Relaxed crystal structures

Ba2Ca(PO4)2 (C2/m), relaxed in r2SCAN:
{"group": "C2/m", "cell": {"a": 12.39, "b": 5.45, "c": 6.821, "beta": 104.79}, "sites": [["Ba", "4i", 0.3267, 0, 0.287], ["Ca", "2a", 0, 0, 0], ["P", "4i", 0.3517, 0, 0.7916], ["O", "4i", 0.2373, 0, 0.6348], ["O", "4i", 0.4473, 0, 0.6856], ["O", "8j", 0.141, 0.2702, 0.0716]]}
